Relaxed structures from a DFT study of the reaction Si-CH3 + H2O → Si-OH + CH4 of one molecule with one Si-CH3 bond in porous organosilicate glass (SiCOH) with two methyl groups to three Si (modelled as Si27C18O45H54)

They can include metastable forms, forms that only their symmetry keeps from distorting, and reference structures, such as a clean host or a free molecule. Many lattices were held, and may come from another functional. Learned potentials proposed many of the starting structures, and made any amorphous part.

A cell of the film after the reaction, with the volatile product taken out (17 C, 52 H, 46 O and 27 Si atoms), relaxed in r2SCAN+rVV10:
142
Lattice="13.2797 -0.2623 0.3669 -0.2554 13.3476 0.0317 0.3638 0.0324 12.6453" pbc="T T T"
O 3.396 0.405 0.364
O 8.27 3.302 0.388
O 4.214 6.424 0.465
O 5.021 8.915 0.508
Si 3.718 7.956 0.572
O 6.718 10.898 0.558
Si 12.01 4.571 0.833
Si 12.095 12.236 0.878
Si 7.45 12.279 0.927
O 11.678 8.228 1.018
Si 9.551 2.677 1.154
H 1.361 2.414 1.258
O 10.674 3.804 1.349
O 6.602 0.005 1.395
O 5.98 2.554 1.463
H 12.53 1.206 1.58
H 0.637 5.904 1.568
O 12.024 10.786 1.589
H 2.894 3.185 1.669
Si 3.061 0.769 1.91
O 0.564 9.247 1.909
C 2.2 2.387 1.958
O 2.931 8.129 1.961
C 12.373 0.245 2.079
Si 12.271 9.279 2.087
O 8.535 12.021 2.095
Si 5.984 1.183 2.318
C 13.005 5.134 2.271
H 0.024 4.554 2.535
H 11.408 0.294 2.594
O 9.122 2.113 2.6
O 1.958 12.922 2.636
O 4.473 0.835 2.738
H 13.164 0.092 2.816
Si 1.865 8.977 2.843
H 12.426 5.836 2.882
H 1.824 2.612 2.962
O 2.552 10.404 3.222
O 11.51 9.048 3.498
O 6.851 1.348 3.672
Si 8.609 11.895 3.721
Si 2.073 11.828 3.839
Si 8.452 1.531 3.958
H 7.015 10.062 4.021
H 6.194 11.628 4.039
H 1.016 7.053 4.109
O 9.934 11.056 4.094
O 9.066 0.058 4.28
C 1.422 8.038 4.36
C 7.088 11.094 4.377
O 0.565 11.642 4.418
H 11.696 -0.068 4.727
Si 10.721 9.781 4.698
H 4.263 12.329 4.837
H 0.665 8.581 4.936
H 2.299 7.892 4.998
H 8.301 3.649 5.16
C 3.224 12.357 5.173
C 8.734 2.665 5.367
O 9.709 8.694 5.354
H 3.269 0.034 5.464
H 7.079 11.078 5.471
H 9.804 2.798 5.552
C 12.124 -0.155 5.726
H 12.803 0.691 5.883
O 11.729 10.319 5.85
Si 12.748 11.589 5.962
H 3.118 11.698 6.041
H 8.275 2.273 6.279
H 9.607 8.7 6.309
H 11.309 -0.067 6.449
O 0.207 11.774 7.046
H 1.881 1.232 7.236
H 11.747 2.778 7.728
H 10.267 1.813 7.782
H 3.038 3.771 7.886
H 2.975 0.064 8.004
C 2.019 0.585 8.11
H 6.261 0.724 8.126
Si 0.36 12.758 8.334
C 11.002 2.339 8.398
H 4.486 4.667 8.351
H 7.067 2.265 8.47
H 0.376 4.61 8.491
C 3.468 4.413 8.662
H 2.886 5.338 8.692
O 12.493 -0.044 8.823
H 1.222 8.869 8.751
C 6.815 1.284 8.886
H 10.48 3.152 8.912
H 2.088 1.218 9
H 2.452 7.619 9.022
H 2.903 9.33 9.032
H 7.753 0.757 9.094
C 2.122 8.619 9.323
Si 11.746 1.164 9.602
O 0.577 11.819 9.641
H 0.607 5.751 9.831
H 6.281 5.856 9.761
C 13.35 4.589 9.881
H 12.284 4.836 9.868
H 5.026 7.082 10.024
H 11.435 7.564 9.996
H 5.339 9.673 10.098
O 4.433 2.236 10.173
H 6.375 11.11 10.193
Si 3.471 3.537 10.288
Si 5.847 1.48 10.435
O 10.535 0.526 10.487
C 5.822 6.51 10.511
H 7.058 9.507 10.497
O 12.831 1.873 10.588
C 6.172 10.132 10.64
O 1.973 3.05 10.683
Si 0.394 3.451 10.674
H 6.589 7.212 10.848
H 11.567 9.163 10.752
C 11.291 8.117 10.93
O 2.786 12.362 10.935
O 5.48 0.016 11.049
Si 1.797 8.712 11.135
Si 1.291 11.756 11.086
H 10.227 8.091 11.185
O 6.747 2.317 11.496
O 4.032 4.492 11.477
O 0.612 7.69 11.568
O 1.331 10.212 11.553
Si 5.2 5.524 11.939
O 3.147 8.326 11.939
Si 4.006 12.728 11.935
Si 10.335 0.156 12.044
O 0.504 12.601 12.208
Si 12.297 7.415 12.3
O 8.586 12.902 12.276
Si 5.782 10.342 12.428
O 11.169 12.409 12.535
O 13.238 3.576 12.556
O 6.448 4.703 12.575
O 11.894 5.863 12.562
O 4.531 11.369 12.633
Si 7.041 3.228 12.795
O 10.516 1.5 12.921

A cell of the film after the gas was taken out (18 C, 54 H, 45 O and 27 Si atoms), relaxed in r2SCAN+rVV10:
144
Lattice="13.2797 -0.2623 0.3669 -0.2554 13.3476 0.0317 0.3638 0.0324 12.6453" pbc="T T T"
O 4.184 11.384 0.173
Si 6.697 3.266 0.336
O 10.174 1.542 0.451
O 3.412 0.447 0.573
O 8.289 3.373 0.576
O 4.228 6.486 0.655
O 5.056 8.972 0.694
Si 3.745 8.023 0.758
O 6.736 10.968 0.762
Si 12.032 4.643 1.019
Si 7.474 12.347 1.124
Si 12.123 12.317 1.074
O 11.705 8.326 1.193
Si 9.574 2.747 1.334
H 1.403 2.494 1.44
O 10.694 3.878 1.53
O 6.633 0.08 1.592
O 5.998 2.627 1.649
H 12.564 1.296 1.743
H 2.948 3.253 1.826
H 0.673 5.947 1.761
O 12.055 10.877 1.807
Si 3.087 0.841 2.114
C 2.246 2.471 2.136
O 2.954 8.208 2.142
O 0.583 9.319 2.11
C 12.406 0.343 2.257
Si 12.292 9.362 2.284
O 8.557 12.081 2.293
Si 6.011 1.259 2.51
C 13.034 5.188 2.461
H 0.04 4.601 2.723
H 11.443 0.402 2.775
O 9.152 2.18 2.781
O 4.504 0.904 2.935
O 1.971 13.019 2.865
H 13.199 0.199 2.994
Si 1.895 9.06 3.029
H 1.879 2.721 3.136
H 12.464 5.896 3.073
O 2.584 10.491 3.389
O 11.515 9.115 3.681
O 6.88 1.437 3.862
Si 8.601 11.967 3.922
Si 2.094 11.897 4.041
Si 8.484 1.606 4.143
H 6.908 10.206 4.2
H 6.173 11.809 4.183
H 1.075 7.138 4.317
O 9.88 11.081 4.332
O 9.089 0.13 4.469
C 7.031 11.236 4.549
C 1.474 8.128 4.558
O 0.591 11.681 4.617
H 11.724 -0.029 4.898
H 8.889 8.143 4.938
Si 10.699 9.801 4.907
H 4.279 12.428 5.037
H 0.719 8.669 5.139
H 2.359 7.993 5.188
H 8.364 3.732 5.335
C 3.243 12.41 5.383
C 8.782 2.743 5.547
H 6.99 11.237 5.643
H 3.258 0.066 5.714
H 9.854 2.859 5.73
C 9.588 8.555 5.673
C 12.14 -0.116 5.903
O 11.738 10.361 6.029
H 12.819 0.729 6.067
H 10.172 7.726 6.083
Si 12.758 11.625 6.148
H 3.168 11.716 6.226
H 8.318 2.364 6.462
H 9.009 8.995 6.491
H 11.315 -0.027 6.615
O 0.211 11.818 7.237
H 1.901 1.282 7.426
H 11.762 2.833 7.912
H 10.284 1.864 7.967
H 3.066 3.828 8.075
H 2.992 0.109 8.19
C 2.037 0.631 8.296
H 6.269 0.759 8.332
H 4.514 4.721 8.544
Si 0.374 12.806 8.519
C 11.018 2.393 8.582
H 7.085 2.3 8.655
H 0.397 4.668 8.668
C 3.494 4.469 8.852
H 2.915 5.396 8.879
H 1.245 8.957 8.945
O 12.513 0.015 9.009
C 6.829 1.325 9.083
H 10.493 3.206 9.095
H 2.106 1.259 9.19
H 2.462 7.693 9.204
H 2.932 9.398 9.224
H 7.765 0.795 9.296
C 2.144 8.693 9.513
Si 11.764 1.221 9.787
O 0.594 11.875 9.833
H 6.277 5.931 9.94
H 12.303 4.898 10.041
H 0.627 5.813 10.006
C 13.369 4.65 10.057
H 5.019 7.15 10.218
H 11.506 7.618 10.177
H 5.387 9.759 10.279
O 4.449 2.292 10.368
H 6.444 11.181 10.399
Si 3.49 3.595 10.479
Si 5.865 1.538 10.632
O 10.556 0.58 10.673
C 5.821 6.579 10.696
H 7.099 9.565 10.696
O 12.846 1.936 10.773
C 6.22 10.201 10.835
O 1.988 3.112 10.868
Si 0.41 3.515 10.855
H 11.615 9.226 10.914
H 6.588 7.284 11.028
C 11.342 8.181 11.101
O 2.806 12.426 11.126
O 5.501 0.079 11.259
H 10.273 8.153 11.334
Si 1.825 8.781 11.326
Si 1.31 11.82 11.278
O 6.766 2.385 11.684
O 4.05 4.547 11.67
O 0.648 7.752 11.768
O 1.353 10.277 11.75
Si 5.214 5.588 12.126
O 3.182 8.399 12.12
Si 4.023 12.783 12.134
Si 10.358 0.221 12.233
O 0.526 12.669 12.397
Si 12.33 7.494 12.489
O 8.611 12.966 12.472
Si 5.811 10.404 12.619
O 13.253 3.649 12.734
O 11.193 12.48 12.734
O 6.469 4.775 12.758
O 11.919 5.946 12.765

A cell of the film with the gas or its products, at a minimum along the reaction's path (18 C, 56 H, 46 O and 27 Si atoms), relaxed in r2SCAN+rVV10:
147
Lattice="13.2797 -0.2623 0.3669 -0.2554 13.3476 0.0317 0.3638 0.0324 12.6453" pbc="T T T"
Si 6.637 3.331 0.248
H 2.342 5.669 0.222
O 5.088 9.017 0.322
O 10.182 1.604 0.361
O 11.87 5.946 0.397
O 4.171 6.581 0.408
O 3.436 0.459 0.485
O 8.227 3.343 0.47
Si 3.742 8.143 0.489
O 6.7 11.043 0.616
Si 7.447 12.404 1.028
Si 12.138 12.441 1.025
O 11.661 8.5 1.094
Si 9.526 2.779 1.245
Si 12.072 4.527 1.159
H 1.417 2.564 1.288
O 10.558 3.979 1.445
O 6.608 0.138 1.497
O 5.918 2.671 1.54
H 12.542 1.421 1.678
H 2.986 3.281 1.659
O 12.153 11.008 1.772
O 3.039 8.38 1.908
Si 3.067 0.884 2.006
C 2.258 2.528 1.986
O 0.606 9.341 1.962
C 12.387 0.472 2.2
Si 12.326 9.471 2.201
O 8.5 12.094 2.211
Si 5.969 1.31 2.415
H 0.637 5.21 2.374
H 11.416 0.523 2.704
O 9.116 2.174 2.681
C 12.864 4.673 2.812
O 1.919 13.088 2.763
H 13.171 0.341 2.947
O 4.47 0.935 2.853
Si 1.947 9.126 2.851
H 1.898 2.815 2.978
O 2.568 10.571 3.265
H 12.777 3.723 3.351
H 12.333 5.435 3.396
O 11.583 9.219 3.614
O 6.836 1.503 3.765
Si 8.56 11.98 3.838
Si 2.056 11.96 3.934
Si 8.442 1.63 4.051
H 1.206 7.124 4.063
H 6.925 10.172 4.146
H 6.135 11.748 4.111
O 9.864 11.121 4.227
C 1.599 8.106 4.341
O 9.017 0.145 4.389
C 7.014 11.211 4.481
O 0.561 11.714 4.517
H 11.675 0.003 4.779
H 8.949 8.158 4.781
Si 10.708 9.865 4.82
H 2.506 7.955 4.935
H 4.237 12.514 4.929
H 0.855 8.605 4.971
H 8.376 3.761 5.246
C 3.202 12.48 5.276
C 8.772 2.762 5.451
C 9.613 8.579 5.542
H 3.205 0.132 5.609
H 9.849 2.852 5.626
H 6.976 11.223 5.575
C 12.13 -0.038 5.769
H 12.824 0.806 5.862
H 10.207 7.76 5.959
O 11.702 10.447 5.971
Si 12.737 11.702 6.051
H 3.135 11.783 6.118
H 8.997 8.991 6.347
H 8.308 2.39 6.369
H 11.338 0.094 6.51
O 0.2 11.921 7.138
H 1.886 1.391 7.283
H 10.223 2.048 7.996
H 11.694 3.029 7.954
H 2.966 0.235 8.088
H 2.797 4.028 8.068
C 2.009 0.757 8.168
H 6.316 0.883 8.196
Si 0.34 12.943 8.397
H 7.09 2.439 8.543
H 4.3 4.864 8.466
C 10.972 2.547 8.62
O 12.477 0.156 8.835
C 3.305 4.61 8.844
H 0.281 4.743 8.807
H 1.11 9.28 8.802
H 2.065 1.403 9.049
C 6.839 1.46 8.964
H 2.748 5.541 8.984
H 2.251 7.934 8.984
H 2.829 9.607 9.039
H 7.777 0.95 9.209
H 10.459 3.325 9.193
C 2.007 8.943 9.331
Si 11.761 1.306 9.726
O 0.525 12.054 9.746
H 6.385 5.914 9.802
H 5.11 7.128 10.022
H 5.574 9.956 9.97
O 4.384 2.353 10.155
C 13.293 4.69 10.215
H 12.222 4.912 10.245
H 0.549 5.849 10.17
H 6.622 11.369 10.209
H 11.28 7.196 10.303
Si 3.435 3.647 10.414
Si 5.818 1.655 10.478
C 5.912 6.581 10.53
H 7.254 9.741 10.492
O 10.581 0.596 10.602
C 6.369 10.376 10.595
O 12.887 1.937 10.714
O 1.981 3.145 10.929
Si 0.388 3.508 10.939
H 6.663 7.308 10.854
H 11.117 8.865 10.876
O 2.769 12.612 10.973
O 5.493 0.193 11.117
C 11.084 7.814 11.184
Si 1.751 8.991 11.152
Si 1.276 12.015 11.172
H 10.071 7.598 11.537
O 6.648 2.546 11.551
O 4.165 4.534 11.567
O 0.557 7.979 11.598
O 1.353 10.475 11.658
O 3.105 8.492 11.899
Si 5.278 5.639 11.98
Si 4.017 12.872 11.971
Si 10.366 0.27 12.166
O 0.518 12.852 12.318
H 1.534 6.6 12.385
Si 5.848 10.499 12.356
O 8.61 13.034 12.398
Si 12.304 7.502 12.521
O 4.537 11.451 12.538
O 6.496 4.888 12.742
O 1.755 5.707 12.691
O 11.184 12.529 12.709
O 13.124 3.46 12.817

A cell of the film with the gas or its products, at a minimum along the reaction's path (18 C, 56 H, 46 O and 27 Si atoms), relaxed in r2SCAN+rVV10:
147
Lattice="13.2797 -0.2623 0.3669 -0.2554 13.3476 0.0317 0.3638 0.0324 12.6453" pbc="T T T"
O 6.068 4.716 0.193
O 4.151 11.393 0.229
Si 6.62 3.221 0.395
O 3.283 0.426 0.517
O 10.116 1.464 0.509
O 8.216 3.28 0.631
O 4.202 6.465 0.773
O 4.998 8.969 0.805
O 6.696 10.93 0.794
Si 3.705 7.997 0.872
Si 11.944 4.534 1.138
Si 12.061 12.205 1.063
Si 7.433 12.313 1.139
Si 9.488 2.646 1.404
O 11.649 8.192 1.367
H 1.313 2.458 1.496
O 6.596 0.061 1.577
O 10.602 3.774 1.646
H 12.547 1.185 1.731
O 5.909 2.589 1.707
O 11.901 10.776 1.803
H 2.865 3.184 1.917
H 0.588 5.812 1.899
Si 2.992 0.761 2.079
O 0.552 9.37 2.146
C 12.369 0.234 2.241
C 2.158 2.391 2.187
O 2.898 8.185 2.247
O 8.509 12.062 2.319
Si 12.234 9.311 2.372
Si 5.925 1.192 2.52
C 12.942 5.061 2.589
H 11.399 0.307 2.745
O 9.041 2.052 2.832
O 1.893 12.9 2.788
O 4.415 0.791 2.888
H 13.147 0.075 2.989
Si 1.819 9.035 3.113
H 1.796 2.589 3.201
H 13.212 4.207 3.218
H 12.372 5.772 3.198
O 2.527 10.435 3.558
O 11.525 9.101 3.807
O 6.756 1.339 3.9
Si 8.51 11.885 3.943
H 6.845 10.086 4.091
Si 1.996 11.888 4.061
Si 8.357 1.505 4.198
H 6.073 11.671 4.165
H 0.828 7.124 4.293
O 9.796 11.01 4.354
C 6.942 11.096 4.504
O 8.951 0.03 4.551
C 1.311 8.061 4.587
O 0.474 11.695 4.6
H 11.607 -0.01 4.916
H 8.891 8.075 5.033
Si 10.649 9.784 4.992
H 4.144 12.487 5.107
H 2.179 7.814 5.206
H 0.603 8.631 5.198
H 8.233 3.645 5.369
C 3.089 12.555 5.383
H 3.128 0.264 5.54
C 8.651 2.658 5.59
H 6.892 11.029 5.595
H 9.723 2.776 5.772
C 9.569 8.518 5.769
C 12.064 -0.068 5.905
H 12.757 0.775 6.013
O 11.646 10.415 6.113
H 10.173 7.712 6.197
Si 12.678 11.672 6.161
H 3.904 9.693 6.334
H 2.934 12.007 6.315
H 8.187 2.287 6.508
H 11.271 0.049 6.648
H 8.968 8.951 6.574
H 2.384 9.719 7.242
O 0.191 11.887 7.218
C 3.457 9.519 7.314
H 1.859 1.35 7.53
H 3.633 8.482 7.608
H 10.225 1.908 8.024
H 11.725 2.843 7.952
H 3.915 10.193 8.042
H 2.855 4.034 8.223
H 2.945 0.15 8.255
H 6.216 0.812 8.343
C 1.987 0.664 8.376
Si 0.325 12.831 8.535
C 10.979 2.418 8.631
H 4.387 4.798 8.649
H 7.035 2.339 8.717
H 0.271 4.654 8.78
O 12.454 0.02 9.029
C 3.373 4.595 9.008
C 6.764 1.357 9.118
H 2.863 5.556 9.135
H 10.48 3.24 9.153
H 2.167 8.821 9.209
H 7.691 0.816 9.337
H 2.049 1.258 9.293
Si 11.712 1.223 9.821
O 0.53 11.845 9.81
O 2.002 8.152 9.881
H 6.176 5.899 10.026
H 0.556 5.796 10.1
C 13.277 4.637 10.178
H 12.213 4.891 10.195
H 4.899 7.097 10.321
H 11.641 7.589 10.298
O 4.372 2.326 10.377
H 5.271 9.661 10.376
H 6.296 11.111 10.427
Si 3.412 3.621 10.576
O 10.492 0.582 10.693
Si 5.771 1.543 10.651
H 7 9.519 10.738
O 12.799 1.903 10.824
C 5.724 6.547 10.785
Si 0.338 3.485 10.947
C 6.111 10.137 10.893
O 1.921 3.106 10.968
H 6.487 7.266 11.097
H 11.681 9.168 11.1
O 2.757 12.284 11.121
O 5.391 0.066 11.229
C 11.407 8.115 11.229
Si 1.255 11.689 11.239
H 10.325 8.068 11.388
Si 1.77 8.581 11.434
O 1.285 10.112 11.578
O 6.66 2.357 11.74
O 3.994 4.505 11.812
O 0.639 7.601 12.035
Si 3.945 12.739 12.124
Si 10.312 0.173 12.243
Si 5.16 5.558 12.233
O 3.15 8.373 12.232
O 0.488 12.468 12.418
O 8.572 12.901 12.476
Si 12.3 7.38 12.655
Si 5.75 10.377 12.683
O 11.163 12.427 12.694
O 13.162 3.555 12.838
O 11.831 5.845 12.894

A cell of the film after the reaction, with the volatile product taken out (17 C, 52 H, 46 O and 27 Si atoms), relaxed in r2SCAN+rVV10:
142
Lattice="13.2797 -0.2623 0.3669 -0.2554 13.3476 0.0317 0.3638 0.0324 12.6453" pbc="T T T"
O 6.067 4.707 0.199
O 4.112 11.393 0.247
Si 6.65 3.222 0.382
O 10.139 1.501 0.523
O 3.328 0.452 0.625
O 8.243 3.319 0.619
O 4.2 6.448 0.744
O 4.956 8.959 0.734
O 6.674 10.921 0.722
Si 3.679 7.97 0.832
Si 11.973 4.601 1.065
Si 12.048 12.263 1.116
O 11.632 8.272 1.244
Si 7.391 12.291 1.154
Si 9.523 2.707 1.394
H 1.301 2.463 1.549
O 10.637 3.842 1.595
O 6.534 -0.007 1.651
O 5.953 2.555 1.682
H 12.497 1.235 1.812
H 0.615 5.924 1.787
O 12.007 10.819 1.839
H 2.848 3.23 1.911
O 0.53 9.25 2.136
Si 3.01 0.818 2.175
C 2.157 2.44 2.229
O 2.903 8.153 2.225
C 12.339 0.275 2.313
Si 12.239 9.306 2.325
O 8.463 11.996 2.327
C 12.982 5.161 2.496
Si 5.941 1.198 2.556
H 11.377 0.329 2.833
O 9.088 2.145 2.839
H -0.001 4.579 2.759
O 1.903 12.975 2.907
H 13.132 0.12 3.047
O 4.429 0.876 2.991
H 12.413 5.868 3.109
Si 1.826 9.01 3.086
H 1.809 2.679 3.239
O 2.504 10.446 3.44
O 11.481 9.069 3.733
O 6.817 1.371 3.905
Si 8.538 11.9 3.955
Si 2.022 11.856 4.086
Si 8.418 1.545 4.189
H 6.873 10.124 4.276
O 9.836 11.031 4.348
H 6.116 11.717 4.268
H 0.97 7.104 4.372
O 9.031 0.067 4.489
C 1.381 8.089 4.614
C 6.989 11.158 4.619
O 0.517 11.646 4.663
H 8.835 8.1 4.95
Si 10.645 9.754 4.945
H 11.645 -0.069 4.982
H 4.207 12.394 5.075
H 0.627 8.641 5.187
H 2.259 7.943 5.251
H 8.28 3.647 5.423
C 3.173 12.37 5.425
C 8.709 2.658 5.612
C 9.524 8.507 5.696
H 6.969 11.16 5.714
H 3.186 0.025 5.759
H 9.781 2.782 5.794
C 12.077 -0.16 5.98
H 12.762 0.682 6.134
H 10.102 7.674 6.107
O 11.669 10.317 6.081
Si 12.692 11.577 6.203
H 3.106 11.674 6.268
H 8.254 2.255 6.521
H 8.935 8.941 6.509
H 11.265 -0.07 6.706
O 0.157 11.752 7.287
H 1.815 1.237 7.505
H 11.748 2.718 7.932
H 10.25 1.782 8.015
H 2.931 0.07 8.241
H 2.942 3.969 8.169
C 1.969 0.574 8.364
H 6.197 0.727 8.37
C 10.997 2.31 8.615
H 4.447 4.766 8.631
Si 0.324 12.728 8.58
H 7.031 2.259 8.686
H 0.322 4.62 8.715
C 3.426 4.549 8.962
O 12.457 -0.086 9.111
C 6.762 1.29 9.119
H 10.492 3.146 9.11
H 2.899 5.503 9.058
H 1.585 9.143 9.216
H 7.69 0.75 9.335
H 2.037 1.193 9.265
Si 11.724 1.157 9.85
O 2.155 8.682 9.842
O 0.575 11.758 9.866
H 0.559 5.772 10.042
H 6.229 5.878 10.023
C 13.3 4.605 10.104
H 12.233 4.848 10.096
H 11.349 7.579 10.238
H 4.965 7.095 10.29
H 5.13 9.719 10.34
O 4.395 2.299 10.378
H 6.203 11.132 10.37
Si 3.436 3.599 10.545
H 6.866 9.516 10.643
O 10.501 0.552 10.741
Si 5.798 1.529 10.664
O 12.812 1.883 10.819
C 5.77 6.531 10.773
C 6.003 10.16 10.833
O 1.939 3.093 10.925
Si 0.356 3.475 10.903
H 11.444 9.184 10.987
H 6.535 7.24 11.102
C 11.199 8.132 11.17
O 2.737 12.412 11.188
O 5.42 0.084 11.313
Si 1.257 11.774 11.332
H 10.137 8.08 11.432
Si 1.757 8.746 11.422
O 6.71 2.377 11.708
O 4.008 4.497 11.774
O 0.54 7.742 11.768
O 1.313 10.243 11.847
Si 5.172 5.546 12.21
O 3.077 8.29 12.21
Si 3.95 12.785 12.195
Si 10.292 0.189 12.298
O 0.431 12.634 12.41
Si 12.232 7.452 12.528
O 8.533 12.966 12.532
Si 5.704 10.381 12.636
O 13.186 3.602 12.781
O 11.853 5.897 12.803
O 11.102 12.421 12.797

A cell of the film after the reaction, with the volatile product taken out (17 C, 52 H, 46 O and 27 Si atoms), relaxed in r2SCAN+rVV10:
142
Lattice="13.2797 -0.2623 0.3669 -0.2554 13.3476 0.0317 0.3638 0.0324 12.6453" pbc="T T T"
O 4.251 11.429 0.222
Si 6.773 3.263 0.357
O 10.271 1.544 0.49
O 3.457 0.483 0.595
O 8.366 3.353 0.593
O 4.329 6.492 0.72
O 5.096 8.999 0.728
O 6.81 10.964 0.723
Si 3.814 8.016 0.815
Si 12.09 4.645 1.052
Si 7.53 12.336 1.14
Si 12.184 12.306 1.095
O 11.754 8.322 1.235
Si 9.648 2.742 1.368
H 1.435 2.501 1.508
O 6.675 0.043 1.633
O 10.756 3.881 1.58
O 6.074 2.601 1.659
H 12.635 1.283 1.773
H 0.738 5.956 1.776
O 12.139 10.867 1.829
H 2.98 3.267 1.878
Si 3.139 0.854 2.143
O 0.657 9.293 2.122
C 2.288 2.478 2.192
O 3.031 8.194 2.205
C 12.476 0.328 2.282
Si 12.366 9.353 2.315
O 8.606 12.048 2.311
Si 6.069 1.244 2.534
C 13.101 5.198 2.484
H 0.113 4.614 2.748
H 11.514 0.386 2.801
O 9.211 2.168 2.807
O 2.031 13.016 2.88
H 13.268 0.178 3.019
O 4.557 0.913 2.962
H 12.536 5.908 3.098
Si 1.956 9.053 3.067
H 1.934 2.717 3.2
O 2.637 10.49 3.416
O 11.61 9.118 3.725
O 6.937 1.424 3.886
Si 8.665 11.945 3.939
Si 2.15 11.899 4.06
Si 8.541 1.589 4.166
H 6.997 10.167 4.231
H 6.239 11.76 4.227
O 9.96 11.078 4.341
H 1.109 7.149 4.365
O 9.146 0.111 4.482
C 1.514 8.138 4.6
C 7.109 11.198 4.583
O 0.645 11.685 4.633
H 11.781 -0.019 4.944
Si 10.774 9.804 4.937
H 8.966 8.147 4.952
H 4.33 12.453 5.052
H 2.392 8.003 5.24
H 0.756 8.69 5.166
H 8.429 3.709 5.371
C 3.297 12.417 5.402
C 8.842 2.717 5.576
H 3.299 0.067 5.742
C 9.657 8.558 5.694
H 7.079 11.193 5.677
H 9.914 2.827 5.762
C 12.212 -0.105 5.943
H 12.9 0.736 6.092
H 10.237 7.727 6.108
O 11.799 10.372 6.069
Si 12.825 11.632 6.176
H 3.236 11.716 6.241
H 8.376 2.333 6.488
H 9.069 8.995 6.507
H 11.401 -0.009 6.668
O 0.296 11.817 7.257
H 1.969 1.286 7.479
H 11.852 2.782 7.914
H 10.361 1.835 7.997
H 3.069 0.114 8.232
H 3.049 4.005 8.155
C 2.11 0.628 8.344
H 6.314 0.788 8.338
C 11.107 2.365 8.597
H 4.564 4.79 8.602
Si 0.457 12.79 8.552
H 7.138 2.324 8.665
H 0.437 4.671 8.695
C 3.545 4.584 8.941
H 3.026 5.543 9.036
O 12.592 -0.017 9.069
C 6.878 1.349 9.09
H 10.597 3.194 9.099
H 2.175 1.25 9.242
H 1.699 9.104 9.188
H 7.811 0.814 9.3
Si 11.847 1.209 9.822
O 2.272 8.661 9.825
O 0.694 11.821 9.84
H 0.685 5.823 10.02
H 6.346 5.915 9.995
C 13.421 4.659 10.086
H 12.355 4.906 10.082
H 11.521 7.63 10.22
H 5.085 7.135 10.265
H 5.303 9.759 10.321
O 4.509 2.336 10.365
H 6.378 11.17 10.373
Si 3.555 3.64 10.528
Si 5.917 1.571 10.64
H 7.034 9.551 10.65
O 10.633 0.584 10.712
C 5.891 6.571 10.745
O 12.929 1.937 10.796
C 6.169 10.196 10.829
O 2.056 3.141 10.909
Si 0.474 3.527 10.884
H 11.628 9.234 10.969
H 6.659 7.278 11.07
C 11.364 8.185 11.15
O 2.87 12.436 11.161
O 5.548 0.119 11.281
Si 1.385 11.811 11.302
H 10.298 8.149 11.394
Si 1.887 8.771 11.406
O 6.829 2.416 11.686
O 4.131 4.54 11.754
O 0.682 7.767 11.793
O 1.43 10.273 11.795
Si 5.297 5.588 12.185
O 3.221 8.351 12.19
Si 4.083 12.816 12.166
Si 10.427 0.227 12.271
O 0.571 12.665 12.394
Si 12.367 7.495 12.526
O 8.67 13.002 12.511
Si 5.848 10.419 12.627
O 13.303 3.651 12.762
O 6.557 4.781 12.816
O 11.967 5.945 12.798
O 11.24 12.464 12.774
